Relaxed crystal structures

RbBr3 (Pnnm), relaxed in r2SCAN:
{"group": "Pnnm", "cell": {"a": 5.866, "b": 9.81, "c": 5.357}, "sites": [["Rb", "2a", 0, 0, 0], ["Br", "2c", 0, 0.5, 0], ["Br", "4g", 0.303, 0.3104, 0]]}

RbBr2Cl (R3m), relaxed in r2SCAN:
{"group": "R3m", "cell": {"a": 6.196, "c": 11.943}, "sites": [["Rb", "3a", 0, 0, 0], ["Br", "3a", 0, 0, 0.3015], ["Br", "3a", 0, 0, 0.5124], ["Cl", "3a", 0, 0, 0.7177]]}

CsRbBr6 (R-3m), relaxed in r2SCAN:
{"group": "R-3m", "cell": {"a": 6.425, "c": 24.673}, "sites": [["Rb", "3a", 0, 0, 0], ["Cs", "3b", 0, 0, 0.5], ["Br", "6c", 0, 0, 0.1438], ["Br", "6c", 0, 0, 0.248], ["Br", "6c", 0, 0, 0.3515]]}

RbBr3 (C2/m), relaxed in r2SCAN:
{"group": "C2/m", "cell": {"a": 10.291, "b": 5.317, "c": 5.633, "beta": 95.81}, "sites": [["Rb", "2a", 0, 0, 0], ["Br", "2d", 0, 0.5, 0.5], ["Br", "4i", 0.6861, 0, 0.2291]]}

RbKBr6 (P2/m), relaxed in r2SCAN:
{"group": "P2/m", "cell": {"a": 5.953, "b": 5.172, "c": 9.655, "beta": 90.8}, "sites": [["Rb", "1a", 0, 0, 0], ["K", "1h", 0.5, 0.5, 0.5], ["Br", "1c", 0, 0, 0.5], ["Br", "1e", 0.5, 0.5, 0], ["Br", "2m", 0.308, 0, 0.3161], ["Br", "2n", 0.7933, 0.5, 0.1982]]}

RbNaBr6 (P2/m), relaxed in r2SCAN:
{"group": "P2/m", "cell": {"a": 6.816, "b": 4.634, "c": 8.884, "beta": 90.82}, "sites": [["Rb", "1a", 0, 0, 0], ["Na", "1h", 0.5, 0.5, 0.5], ["Br", "1c", 0, 0, 0.5], ["Br", "1e", 0.5, 0.5, 0], ["Br", "2m", 0.3033, 0, 0.3336], ["Br", "2n", 0.7524, 0.5, 0.2179]]}

CsRbBr6 (I422), relaxed in r2SCAN:
{"group": "I422", "cell": {"a": 8.462, "c": 8.898}, "sites": [["Rb", "2a", 0, 0, 0], ["Cs", "2b", 0, 0, 0.5], ["Br", "4d", 0, 0.5, 0.25], ["Br", "8j", 0.2147, 0.7147, 0.25]]}

CsRbBr6 (P21/m), relaxed in r2SCAN:
{"group": "P2_1/m", "cell": {"a": 10.035, "b": 6.48, "c": 9.408, "beta": 90.88}, "sites": [["Rb", "2e", 0.8185, 0.25, 0.4706], ["Cs", "2e", 0.3196, 0.25, 0.0432], ["Br", "2e", 0.1633, 0.25, 0.3868], ["Br", "2e", 0.3714, 0.25, 0.5637], ["Br", "2e", 0.5666, 0.25, 0.7334], ["Br", "2e", 0.6794, 0.25, 0.1366], ["Br", "2e", 0.8744, 0.25, 0.9485], ["Br", "2e", 0.0515, 0.25, 0.7648]]}

CsRbBr6 (P21), relaxed in r2SCAN:
{"group": "P2_1", "cell": {"a": 6.176, "b": 10.734, "c": 9.404, "beta": 92.52}, "sites": [["Rb", "2a", 0.2157, 0.0987, 0.0429], ["Cs", "2a", 0.7896, 0.9003, 0.4549], ["Br", "2a", 0.1159, 0.6557, 0.2708], ["Br", "2a", 0.8902, 0.3392, 0.2076], ["Br", "2a", 0.2858, 0.0807, 0.4264], ["Br", "2a", 0.707, 0.9212, 0.0494], ["Br", "2a", 0.4063, 0.7174, 0.6857], ["Br", "2a", 0.59, 0.2832, 0.8352]]}
